Relaxed structures from a DFT study of these cases:
- tetrakis(dimethylamido)hafnium adsorbed on a full inhibitor layer of butylphosphonic acid (bound by BuPO3H2 → PC4H10O3* + ½ H2; 5.6 per nm²) on bare TiN(100)
- the reaction [C4H9O3P]H* + Hf(NMe2)4 → [C4H9O3P]Hf(NMe2)3* + HNMe2 (Hf(NMe2)4 = tetrakis(dimethylamido)hafnium) at a full inhibitor layer of butylphosphonic acid (bound by BuPO3H2 → PC4H10O3* + ½ H2; 5.6 per nm²) on bare TiN(100)
- the reaction Hf(NMe2)4 → C8H23HfN4* + H* (by C-H scission, on the surface's metal atoms; Hf(NMe2)4 = tetrakis(dimethylamido)hafnium) at a full inhibitor layer of butylphosphonic acid (bound by BuPO3H2 → PC4H10O3* + ½ H2; 5.6 per nm²) on bare TiN(100)
- tetrakis(dimethylamido)hafnium adsorbed on a full inhibitor layer of butylphosphonic acid (bound by BuPO3H2 → PC4H10O3* + ½ H2; 5.6 per nm²), less one molecule per cell, on bare TiN(100)
- the reaction [C4H9O3P]H* + Hf(NMe2)4 → [C4H9O3P]Hf(NMe2)3* + HNMe2 (Hf(NMe2)4 = tetrakis(dimethylamido)hafnium) at a full inhibitor layer of butylphosphonic acid (bound by BuPO3H2 → PC4H10O3* + ½ H2; 5.6 per nm²), less one molecule per cell, on bare TiN(100)
- the reaction Hf(NMe2)4 → C8H23HfN4* + H* (by C-H scission, on the surface's metal atoms; Hf(NMe2)4 = tetrakis(dimethylamido)hafnium) at a full inhibitor layer of butylphosphonic acid (bound by BuPO3H2 → PC4H10O3* + ½ H2; 5.6 per nm²), less one molecule per cell, on bare TiN(100)

They can include metastable forms and reference structures, such as a clean host or a free molecule. Learned potentials proposed many of the starting structures, and made any amorphous part.

A slab (C44H114HfN84O27P9Ti80), relaxed in r2SCAN+rVV10 with the first 80 atoms held:
359
Lattice="13.3585 0 0 0 13.3585 0 0 0 35" pbc="T T F"
N 0 0 6
N 6.679 0 6
Ti 4.676 0.668 6
Ti 11.355 0.668 6
N 2.672 1.336 6
N 9.351 1.336 6
Ti 0.668 2.004 6
Ti 7.347 2.004 6
N 5.343 2.672 6
N 12.023 2.672 6
Ti 3.34 3.34 6
Ti 10.019 3.34 6
N 1.336 4.008 6
N 8.015 4.008 6
Ti 6.011 4.676 6
Ti 12.691 4.676 6
N 4.008 5.343 6
N 10.687 5.343 6
Ti 2.004 6.011 6
Ti 8.683 6.011 6
N 0 6.679 6
N 6.679 6.679 6
Ti 4.676 7.347 6
Ti 11.355 7.347 6
N 2.672 8.015 6
N 9.351 8.015 6
Ti 0.668 8.683 6
Ti 7.347 8.683 6
N 5.343 9.351 6
N 12.023 9.351 6
Ti 3.34 10.019 6
Ti 10.019 10.019 6
N 1.336 10.687 6
N 8.015 10.687 6
Ti 6.011 11.355 6
Ti 12.691 11.355 6
N 4.008 12.023 6
N 10.687 12.023 6
Ti 2.004 12.691 6
Ti 8.683 12.691 6
Ti 0 0 8.112
Ti 6.679 0 8.112
N 4.676 0.668 8.112
N 11.355 0.668 8.112
Ti 2.672 1.336 8.112
Ti 9.351 1.336 8.112
N 0.668 2.004 8.112
N 7.347 2.004 8.112
Ti 5.343 2.672 8.112
Ti 12.023 2.672 8.112
N 3.34 3.34 8.112
N 10.019 3.34 8.112
Ti 1.336 4.008 8.112
Ti 8.015 4.008 8.112
N 6.011 4.676 8.112
N 12.691 4.676 8.112
Ti 4.008 5.343 8.112
Ti 10.687 5.343 8.112
N 2.004 6.011 8.112
N 8.683 6.011 8.112
Ti 0 6.679 8.112
Ti 6.679 6.679 8.112
N 4.676 7.347 8.112
N 11.355 7.347 8.112
Ti 2.672 8.015 8.112
Ti 9.351 8.015 8.112
N 0.668 8.683 8.112
N 7.347 8.683 8.112
Ti 5.343 9.351 8.112
Ti 12.023 9.351 8.112
N 3.34 10.019 8.112
N 10.019 10.019 8.112
Ti 1.336 10.687 8.112
Ti 8.015 10.687 8.112
N 6.011 11.355 8.112
N 12.691 11.355 8.112
Ti 4.008 12.023 8.112
Ti 10.687 12.023 8.112
N 2.004 12.691 8.112
N 8.683 12.691 8.112
Ti 4.675 0.674 10.236
Ti 11.354 0.661 10.224
Ti 0.666 2.008 10.231
Ti 7.352 2.005 10.225
Ti 3.338 3.334 10.225
Ti 10.018 3.341 10.223
N 8.012 4.004 10.249
Ti 5.998 4.659 10.223
Ti 12.686 4.671 10.224
N 4.001 5.343 10.25
N 10.689 5.344 10.245
Ti 1.995 6.016 10.237
Ti 8.693 5.985 10.21
N 6.679 6.68 10.233
Ti 4.657 7.35 10.217
Ti 11.376 7.348 10.221
N 9.351 8.015 10.234
Ti 0.68 8.683 10.226
Ti 7.334 8.712 10.216
N 12.028 9.353 10.249
Ti 3.349 10.024 10.24
Ti 10.027 10.038 10.214
Ti 6.015 11.352 10.225
Ti 12.693 11.36 10.228
Ti 2.008 12.687 10.227
Ti 8.677 12.688 10.229
N 0.003 0.002 10.258
N 6.678 0.001 10.259
N 2.671 1.335 10.26
N 9.351 1.334 10.259
N 5.343 2.668 10.258
N 12.021 2.669 10.259
N 1.334 4.01 10.257
N 0.003 6.679 10.259
N 2.671 8.018 10.262
N 5.341 9.351 10.255
N 1.341 10.687 10.259
N 8.018 10.69 10.26
N 4.012 12.025 10.264
N 10.687 12.027 10.257
Ti 6.682 6.679 12.21
Ti 9.345 8.013 12.21
N 4.669 0.687 12.313
N 11.359 0.65 12.286
N 0.655 2.021 12.307
N 7.352 1.992 12.292
N 3.342 3.328 12.295
N 10.006 3.355 12.294
N 6.002 4.7 12.305
N 12.69 4.661 12.286
Ti 3.996 5.342 12.339
Ti 10.667 5.347 12.345
N 1.995 6.03 12.325
N 8.674 6.027 12.332
N 4.69 7.326 12.289
N 11.333 7.368 12.3
N 0.677 8.668 12.291
N 7.361 8.668 12.341
Ti 12.028 9.358 12.34
N 3.345 10.034 12.328
N 10.027 9.994 12.282
N 6.024 11.334 12.289
N 12.686 11.371 12.303
N 2.014 12.675 12.29
N 8.676 12.705 12.302
Ti 6.689 0.002 12.381
Ti 13.355 0 12.364
Ti 2.678 1.341 12.384
Ti 9.344 1.342 12.369
Ti 5.35 2.682 12.364
Ti 12.023 2.672 12.385
Ti 1.325 4.015 12.357
Ti 8.019 4.024 12.371
Ti 13.355 6.684 12.382
Ti 2.685 8.02 12.371
Ti 5.368 9.341 12.382
Ti 1.349 10.687 12.379
Ti 8.012 10.668 12.404
Ti 4.012 12.024 12.373
Ti 10.688 12.021 12.386
O 0.189 0.089 14.449
O 2.477 1.217 14.364
O 9.53 1.42 14.443
O 11.823 2.531 14.358
O 7.867 3.939 14.353
O 3.804 5.207 14.411
O 10.81 5.397 14.399
O 13.084 6.588 14.368
O 5.266 9.165 14.382
O 12.24 9.461 14.419
O 1.168 10.575 14.366
O 8.233 10.729 14.402
O 10.509 11.89 14.36
O 6.52 13.247 14.36
O 5.564 2.825 14.459
O 1.49 4.13 14.451
O 2.942 8.103 14.482
O 4.23 12.136 14.469
H 11.533 8.354 15.129
P 1.293 0.822 15.23
P 10.637 2.143 15.23
P 6.643 3.643 15.197
H 5.144 5.158 15.156
P 11.837 6.242 15.164
P 4.063 8.832 15.248
P 13.339 10.181 15.224
P 9.31 11.458 15.199
P 5.339 12.877 15.242
H 8.863 0.185 15.314
H 4.961 1.629 15.305
H 0.827 2.909 15.301
H 10.157 4.224 15.293
P 2.567 4.861 15.253
H 2.267 6.981 15.294
H 3.645 10.939 15.301
H 12.883 12.258 15.321
O 11.112 7.563 15.609
O 6.006 5.007 15.66
O 4.792 0.836 15.898
O 0.723 2.122 15.905
O 10.088 3.443 15.911
O 2.03 6.188 15.878
O 3.502 10.141 15.9
O 12.755 11.461 15.914
O 8.753 12.748 15.907
H 10.444 9.658 16.139
H 0.637 8.157 16.227
H 11.276 0.143 16.326
H 4.822 6.868 16.327
H 6.044 10.902 16.326
H 1.976 12.193 16.302
H 7.405 1.783 16.38
H 3.203 2.874 16.366
H 12.492 4.358 16.402
C 11.153 1.18 16.648
C 0.504 9.175 16.604
H 8.016 9.231 16.625
C 9.804 10.425 16.567
C 1.829 13.221 16.643
C 7.17 2.808 16.69
C 3.062 3.91 16.686
C 12.313 5.404 16.671
C 4.633 7.889 16.662
C 5.874 11.928 16.664
H 2.819 0.263 16.878
H 12.148 1.566 16.884
H 8.124 3.27 16.95
H 13.282 5.828 16.949
H 5.617 8.313 16.894
H 1.5 9.554 16.851
H 6.857 12.345 16.896
H 4.048 4.296 16.959
H 10.436 11.03 17.224
C 8.668 9.753 17.335
H 10.317 5.227 17.503
H 5.258 2.403 17.634
H 1.135 3.637 17.642
H 11.991 8.775 17.617
H 9.268 0.866 17.67
H 2.734 7.592 17.651
H 3.994 11.581 17.686
H 13.295 12.905 17.653
C 11.322 5.514 17.827
H 9.881 8.071 17.828
C 12.976 9.185 17.849
H 8.051 10.503 17.839
C 10.256 1.277 17.882
C 6.236 2.809 17.898
C 2.133 3.994 17.9
C 3.75 7.893 17.909
C 4.983 11.986 17.905
C 0.938 13.267 17.886
H 10.113 2.328 18.147
H 11.26 6.557 18.148
H 0.833 0.946 18.222
H 6.08 3.839 18.238
H 2.029 5.04 18.207
H 12.817 10.216 18.185
H 4.843 13.031 18.203
H 7.568 7.355 18.343
H 3.688 8.91 18.312
C 9.214 8.759 18.354
H 4.377 5.939 18.54
H 0.463 7.36 18.599
H 1.695 11.405 18.639
H 6.996 0.956 18.665
H 2.859 2.145 18.718
H 11.901 3.622 18.668
H 5.772 10.174 18.753
H 11.008 12.842 18.803
C 6.829 1.977 19.031
C 11.731 4.649 19.013
C 4.289 6.943 18.974
C 0.252 8.371 18.97
C 1.524 12.423 19.012
C 10.862 0.539 19.069
C 2.674 3.171 19.063
C 8.13 7.961 19.06
H 9.828 9.291 19.091
C 5.589 11.208 19.07
H 5.308 7.24 19.244
H 1.225 8.805 19.224
H 11.863 0.938 19.268
H 7.819 2.369 19.285
H 6.572 11.628 19.315
H 2.511 12.815 19.278
H 3.65 3.567 19.363
H 12.693 5.002 19.404
H 7.423 8.615 19.577
H 9.729 4.266 19.75
H 8.554 7.287 19.807
H 0.763 2.726 19.988
H 2.401 6.563 19.97
H 11.771 7.846 19.989
H 13.019 11.948 20.017
H 4.98 1.498 20.062
C 10.682 4.66 20.116
H 3.73 10.763 20.097
H 9.017 0.213 20.161
C 3.415 6.887 20.218
C 12.745 8.286 20.216
C 10.009 0.64 20.324
C 5.958 1.935 20.278
C 1.735 3.148 20.26
C 4.703 11.214 20.308
C 0.641 12.372 20.25
H 10.498 5.678 20.469
H 8.856 10.893 20.49
H 9.874 1.684 20.62
H 1.559 4.158 20.64
H 12.566 9.276 20.644
H 0.476 0.013 20.66
H 5.79 2.94 20.676
H 3.339 7.871 20.691
H 4.524 12.234 20.659
H 10.988 4.059 20.975
H 3.818 6.193 20.959
H 13.218 7.672 20.986
H 1.091 11.76 21.036
H 6.424 1.339 21.066
H 2.143 2.55 21.078
H 7.127 5.906 21.084
H 5.156 10.655 21.129
H 10.465 0.11 21.161
H 5.791 8.057 21.333
H 7.451 10.272 21.365
C 8.395 10.809 21.489
H 11.04 10.87 21.558
H 8.158 11.834 21.818
C 7.351 5.975 22.16
H 10.74 7.391 22.166
H 8.338 5.536 22.325
C 6.027 7.961 22.404
N 9.259 10.124 22.424
C 10.544 10.777 22.538
N 7.316 7.339 22.629
H 6.611 5.347 22.682
H 5.998 8.968 22.84
H 5.21 7.389 22.87
H 10.453 11.797 22.946
H 11.226 5.968 23.101
C 11.134 7.063 23.138
H 12.149 7.479 23.225
H 11.21 10.212 23.196
Hf 8.654 8.546 23.58
N 10.273 7.51 24.214
N 7.723 9.305 25.22
H 8.695 11.164 25.207
C 10.782 7.154 25.517
H 6.531 7.596 25.486
H 10.874 6.064 25.632
H 11.781 7.582 25.692
H 7.01 11.228 25.748
C 7.932 10.626 25.773
C 6.693 8.58 25.935
H 5.731 9.117 25.92
H 10.114 7.522 26.296
H 8.259 10.579 26.822
H 6.961 8.428 26.991

A slab (C44H114HfN84O27P9Ti80), relaxed in r2SCAN+rVV10 with the first 80 atoms held:
359
Lattice="13.3585 0 0 0 13.3585 0 0 0 35" pbc="T T F"
N 0 0 6
N 6.679 0 6
Ti 4.676 0.668 6
Ti 11.355 0.668 6
N 2.672 1.336 6
N 9.351 1.336 6
Ti 0.668 2.004 6
Ti 7.347 2.004 6
N 5.343 2.672 6
N 12.023 2.672 6
Ti 3.34 3.34 6
Ti 10.019 3.34 6
N 1.336 4.008 6
N 8.015 4.008 6
Ti 6.011 4.676 6
Ti 12.691 4.676 6
N 4.008 5.343 6
N 10.687 5.343 6
Ti 2.004 6.011 6
Ti 8.683 6.011 6
N 0 6.679 6
N 6.679 6.679 6
Ti 4.676 7.347 6
Ti 11.355 7.347 6
N 2.672 8.015 6
N 9.351 8.015 6
Ti 0.668 8.683 6
Ti 7.347 8.683 6
N 5.343 9.351 6
N 12.023 9.351 6
Ti 3.34 10.019 6
Ti 10.019 10.019 6
N 1.336 10.687 6
N 8.015 10.687 6
Ti 6.011 11.355 6
Ti 12.691 11.355 6
N 4.008 12.023 6
N 10.687 12.023 6
Ti 2.004 12.691 6
Ti 8.683 12.691 6
Ti 0 0 8.112
Ti 6.679 0 8.112
N 4.676 0.668 8.112
N 11.355 0.668 8.112
Ti 2.672 1.336 8.112
Ti 9.351 1.336 8.112
N 0.668 2.004 8.112
N 7.347 2.004 8.112
Ti 5.343 2.672 8.112
Ti 12.023 2.672 8.112
N 3.34 3.34 8.112
N 10.019 3.34 8.112
Ti 1.336 4.008 8.112
Ti 8.015 4.008 8.112
N 6.011 4.676 8.112
N 12.691 4.676 8.112
Ti 4.008 5.343 8.112
Ti 10.687 5.343 8.112
N 2.004 6.011 8.112
N 8.683 6.011 8.112
Ti 0 6.679 8.112
Ti 6.679 6.679 8.112
N 4.676 7.347 8.112
N 11.355 7.347 8.112
Ti 2.672 8.015 8.112
Ti 9.351 8.015 8.112
N 0.668 8.683 8.112
N 7.347 8.683 8.112
Ti 5.343 9.351 8.112
Ti 12.023 9.351 8.112
N 3.34 10.019 8.112
N 10.019 10.019 8.112
Ti 1.336 10.687 8.112
Ti 8.015 10.687 8.112
N 6.011 11.355 8.112
N 12.691 11.355 8.112
Ti 4.008 12.023 8.112
Ti 10.687 12.023 8.112
N 2.004 12.691 8.112
N 8.683 12.691 8.112
Ti 4.676 0.673 10.237
Ti 11.354 0.662 10.225
Ti 0.666 2.006 10.232
Ti 7.351 2.005 10.226
Ti 3.336 3.335 10.227
Ti 10.018 3.339 10.224
Ti 6 4.657 10.224
Ti 12.685 4.672 10.225
N 4.002 5.342 10.25
N 10.689 5.344 10.246
Ti 1.996 6.014 10.237
Ti 8.693 5.985 10.213
N 6.679 6.679 10.233
Ti 11.376 7.346 10.221
Ti 4.656 7.351 10.218
N 9.351 8.015 10.234
Ti 0.679 8.684 10.227
Ti 7.334 8.711 10.218
Ti 3.35 10.022 10.24
Ti 10.026 10.038 10.215
Ti 6.013 11.353 10.226
Ti 12.695 11.359 10.229
Ti 2.008 12.689 10.228
Ti 8.677 12.686 10.231
N 0.002 0.001 10.259
N 6.679 0.001 10.26
N 2.671 1.335 10.26
N 9.351 1.333 10.261
N 5.342 2.668 10.258
N 12.021 2.669 10.259
N 1.333 4.009 10.258
N 8.012 4.003 10.25
N 0.003 6.679 10.259
N 2.671 8.018 10.262
N 5.341 9.351 10.256
N 12.027 9.353 10.25
N 1.341 10.687 10.26
N 8.017 10.69 10.262
N 4.012 12.025 10.265
N 10.688 12.027 10.257
Ti 6.682 6.678 12.21
Ti 9.346 8.012 12.209
N 4.669 0.686 12.315
N 11.359 0.65 12.287
N 0.656 2.021 12.309
N 7.353 1.992 12.293
N 3.342 3.327 12.297
N 10.007 3.354 12.296
N 6.002 4.699 12.307
N 12.689 4.661 12.288
Ti 3.996 5.341 12.339
Ti 10.668 5.345 12.346
N 1.995 6.029 12.325
N 8.674 6.027 12.333
N 4.69 7.325 12.289
N 11.333 7.367 12.3
N 0.676 8.668 12.292
N 7.361 8.667 12.342
Ti 12.028 9.358 12.341
N 3.345 10.033 12.329
N 10.028 9.993 12.282
N 6.024 11.334 12.291
N 12.686 11.371 12.304
N 2.014 12.675 12.292
N 8.676 12.704 12.304
Ti 6.689 0 12.381
Ti 13.356 0 12.365
Ti 2.677 1.34 12.383
Ti 9.345 1.341 12.371
Ti 5.35 2.682 12.364
Ti 12.021 2.671 12.384
Ti 1.325 4.014 12.356
Ti 8.02 4.021 12.371
Ti 13.354 6.683 12.38
Ti 2.684 8.019 12.37
Ti 5.368 9.341 12.381
Ti 1.348 10.687 12.377
Ti 8.012 10.668 12.405
Ti 4.013 12.023 12.375
Ti 10.688 12.02 12.384
O 2.477 1.217 14.366
O 9.53 1.42 14.445
O 11.823 2.532 14.361
O 7.868 3.936 14.355
O 3.805 5.206 14.411
O 10.81 5.398 14.4
O 13.086 6.588 14.368
O 5.265 9.163 14.381
O 12.239 9.461 14.421
O 1.168 10.573 14.367
O 8.237 10.725 14.404
O 10.512 11.89 14.36
O 6.52 13.248 14.362
O 0.189 0.087 14.45
O 5.564 2.823 14.46
O 1.49 4.128 14.451
O 2.939 8.102 14.48
O 4.229 12.137 14.471
H 11.536 8.352 15.133
P 1.293 0.821 15.231
P 10.638 2.142 15.232
P 6.644 3.641 15.197
H 5.144 5.156 15.155
P 11.839 6.24 15.164
P 4.061 8.829 15.246
P 13.34 10.178 15.225
P 9.315 11.454 15.199
P 5.34 12.876 15.244
H 8.862 0.179 15.32
H 4.959 1.627 15.309
H 0.822 2.906 15.304
H 10.151 4.223 15.299
P 2.567 4.857 15.253
H 2.262 6.977 15.296
H 3.644 10.936 15.304
H 12.884 12.255 15.325
O 11.118 7.561 15.617
O 6.006 5.007 15.659
O 4.793 0.834 15.903
O 0.723 2.119 15.909
O 10.088 3.441 15.917
O 2.031 6.184 15.881
O 3.502 10.137 15.902
O 12.759 11.458 15.918
O 8.756 12.742 15.911
H 10.418 9.628 16.131
H 0.629 8.15 16.225
H 11.273 0.141 16.325
H 4.809 6.858 16.318
H 6.046 10.899 16.318
H 1.971 12.189 16.303
H 7.396 1.779 16.382
H 3.198 2.868 16.364
H 12.491 4.351 16.399
C 11.153 1.178 16.649
C 0.505 9.168 16.604
C 9.816 10.422 16.566
C 1.83 13.218 16.644
C 7.168 2.805 16.691
C 3.063 3.904 16.685
C 12.32 5.398 16.669
C 4.63 7.879 16.656
H 8.006 9.266 16.696
C 5.876 11.924 16.663
H 1.504 9.541 16.848
H 2.822 0.257 16.877
H 12.148 1.561 16.888
H 8.125 3.263 16.95
H 13.293 5.818 16.939
H 5.618 8.294 16.888
H 6.859 12.339 16.896
H 4.052 4.286 16.954
H 10.484 11.018 17.195
C 8.682 9.8 17.376
H 10.334 5.218 17.523
H 5.259 2.399 17.641
H 1.138 3.637 17.648
H 2.731 7.59 17.649
H 11.989 8.786 17.622
H 9.26 0.877 17.663
H 3.989 11.591 17.678
H 13.297 12.907 17.659
C 11.34 5.513 17.834
C 10.254 1.27 17.883
C 6.235 2.812 17.901
C 2.139 3.992 17.902
C 3.749 7.885 17.905
H 9.874 8.113 17.922
C 12.98 9.182 17.852
H 8.09 10.579 17.863
C 4.985 11.97 17.905
C 0.942 13.267 17.889
H 11.276 6.559 18.147
H 0.84 0.946 18.226
H 10.126 2.321 18.162
H 6.074 3.845 18.233
H 2.038 5.038 18.21
H 12.836 10.213 18.194
H 4.867 13.011 18.229
H 3.694 8.901 18.311
C 9.222 8.833 18.424
H 4.352 5.923 18.529
H 7.562 7.447 18.483
H 0.434 7.339 18.595
H 1.688 11.401 18.643
H 7.006 0.969 18.682
H 2.859 2.14 18.72
H 11.931 3.628 18.683
H 5.749 10.123 18.692
H 10.99 12.815 18.774
C 6.833 1.992 19.04
C 11.77 4.66 19.021
C 4.287 6.928 18.963
C 0.251 8.355 18.966
C 5.576 11.147 19.046
C 1.527 12.422 19.014
C 10.846 0.507 19.061
C 2.681 3.167 19.064
H 9.852 9.383 19.135
H 5.315 7.209 19.218
C 8.127 8.085 19.169
H 1.237 8.768 19.207
H 11.846 0.899 19.278
H 7.822 2.392 19.29
H 6.563 11.545 19.312
H 2.52 12.806 19.274
H 3.66 3.56 19.359
H 12.742 5.014 19.387
H 7.425 8.778 19.641
H 9.786 4.286 19.807
H 0.773 2.732 20
H 2.402 6.603 19.986
H 8.537 7.452 19.96
H 11.766 7.892 20.012
H 3.704 10.699 20.049
H 13.025 11.964 20.034
H 8.993 0.154 20.133
H 4.988 1.51 20.077
C 10.747 4.685 20.146
C 3.431 6.888 20.221
C 12.76 8.295 20.225
C 9.982 0.586 20.311
C 5.964 1.955 20.289
C 1.748 3.152 20.266
C 4.687 11.114 20.283
C 0.651 12.382 20.259
H 10.568 5.708 20.488
H 9.838 1.624 20.622
H 1.577 4.163 20.644
H 8.695 10.831 20.625
H 0.496 0.028 20.663
H 5.79 2.962 20.679
H 3.398 7.868 20.707
H 12.624 9.29 20.657
H 4.533 12.12 20.685
H 3.82 6.171 20.947
H 11.071 4.096 21.007
H 13.223 7.662 20.986
H 1.103 11.772 21.044
H 10.434 0.045 21.144
H 6.435 1.368 21.081
H 2.158 2.555 21.083
H 5.126 10.503 21.075
H 7.669 5.611 21.188
H 6.053 7.568 21.276
H 10.996 10.802 21.445
H 7.393 10.259 21.678
C 8.363 10.766 21.675
H 8.199 11.798 22.025
C 7.801 5.742 22.275
H 10.893 7.367 22.292
C 6.235 7.55 22.361
H 8.815 5.425 22.528
N 9.319 10.061 22.5
C 10.614 10.701 22.474
N 7.574 7.108 22.685
H 6.051 8.562 22.745
H 7.099 5.05 22.768
H 5.472 6.895 22.811
H 10.579 11.716 22.901
H 11.345 10.124 23.048
H 11.451 6 23.267
C 11.312 7.092 23.272
H 12.308 7.557 23.33
Hf 8.785 8.447 23.641
N 10.444 7.535 24.344
N 7.715 9.167 25.211
H 8.5 11.111 25.177
H 6.684 7.357 25.478
C 10.971 7.236 25.653
C 7.772 10.516 25.733
H 6.797 11.022 25.661
H 11.112 6.155 25.798
H 11.948 7.715 25.816
H 5.726 8.803 25.846
C 6.733 8.361 25.908
H 10.286 7.595 26.423
H 8.063 10.527 26.795
H 6.976 8.258 26.977
